Computed properties of Hf6TaNbAl4 (C2/m)

Hf6TaNbAl4 was derived from Hf3NbAl2 (P-3m1; itself a constructed crystal) by replacing 50% of the Nb by Ta in an ordered pattern.

We optimised the atoms and lattice with plane-wave r2SCAN in our DFT code, keeping the symmetry. For comparison we relaxed it with the hybrid HSE06 (our DFT code), PBEsol (our DFT code) and the machine-learned potential PET-OMAD-S.

Computing times, on virtual CPUs of a shared AMD EPYC server
Method | k-points | One run
r2SCAN (our DFT code) | 7×7×7 | 2.7 min on 2 CPUs
PBEsol (our DFT code) | 7×7×7 | 2.2 min on 1 CPU
r2SCAN-L (VASP) | 7×7×7 | not given
r2SCAN+SOC (our DFT code) | 7×7×7 | 1.7 min on 8 CPUs
HSEsol (our DFT code) | 7×7×7 | 1.7 min on 16 CPUs
HSE06 (our DFT code) | 7×7×7 | 1.7 min on 16 CPUs
PET-OMAD-S | n/a | under 1 s on 1 CPU
One run is the wall time to compute the 12-atom cell from scratch, at fixed geometry with those k-points, plus any analysis of its bands, orbitals and charges, which differs between methods.

HSE06 tends to make a metal's bands too wide and its moments too large, so a GGA is often nearer to measurement. The density of states is a broadened average over interpolated bands, and can be 20% or more from the value at the Fermi level itself. The k-mesh alone can make changes of about 3% in the density of states, so its trend here is hardly resolved.

data_Hf6TaNbAl4
_symmetry_space_group_name_H-M 'C2/m'
_symmetry_Int_Tables_number 12
_cell_length_a 14.162
_cell_length_b 4.79
_cell_length_c 8.298
_cell_angle_alpha 90
_cell_angle_beta 125.86
_cell_angle_gamma 90
loop_
_atom_site_label
_atom_site_fract_x
_atom_site_fract_y
_atom_site_fract_z
Al1 0.1337 0 0.4665
Al2 0.3662 0 0.0322
Ta1 0 0 0
Nb1 0 0.5 0.5
Hf1 0.2504 0 0.2505
Hf2 0.1102 0 0.777
Hf3 0.6104 0 0.2772

At 0 K, r2SCAN finds no imaginary vibration at the zone centre.

Property | r2SCAN | HSE06 | PBEsol | PET-OMAD-S
Formation energy (eV/atom) | −0.312 | −0.308 | −0.272 | −0.278
Volume per atom (Å³) | 19.01 | 19.15 | 18.61 | 18.73
Bulk modulus (GPa) | n/a | n/a | 131 | 119
Density of states within 0.4 eV of E_F (states/eV per atom) | 0.75 | 0.64 | 0.78 | n/a
Shear modulus (GPa) | n/a | n/a | 63 | 52
Debye temperature from elasticity (K) | n/a | n/a | 302 | 277

It has no band gap in r2SCAN. It has none in HSEsol or HSE06 either.